Relaxed point defects in TbPt2Sn (P63/mmc)

Each is one defect in a periodic cell, named by the atoms that it adds and removes. Nearby atoms may have rearranged, and its site needn't be the most stable one. Unless it was free, the lattice is the bulk crystal's, which may come from another functional.

One interstitial H atom (HPt12Sn6Tb6), relaxed in r2SCAN with the lattice free:
25
Lattice="-6.796 -3.9423 0 6.7797 -3.9143 0 0 0 9.1627" pbc="T T T"
Sn 2.25 -3.944 0.014
Sn -0.019 -0.046 0.014
Pt -4.558 -2.653 0.78
Pt -0.023 -2.659 0.854
Pt 4.51 -2.635 0.854
Tb -0.05 -5.256 2.33
H -3.837 -3.069 2.33
Tb 2.228 -1.4 2.33
Tb -2.233 -1.299 2.33
Pt -0.023 -2.659 3.807
Pt 4.51 -2.635 3.807
Pt -4.558 -2.653 3.88
Sn 2.25 -3.944 4.646
Sn -0.019 -0.046 4.646
Sn -2.253 -3.984 4.703
Pt 0.009 -5.29 5.428
Pt -2.271 -1.356 5.43
Pt 2.258 -1.34 5.43
Tb -4.533 -2.668 6.912
Tb -0.001 -2.655 6.912
Tb 4.518 -2.656 6.912
Pt 0.009 -5.29 8.396
Pt -2.271 -1.356 8.393
Pt 2.258 -1.34 8.393
Sn -2.253 -3.984 9.12
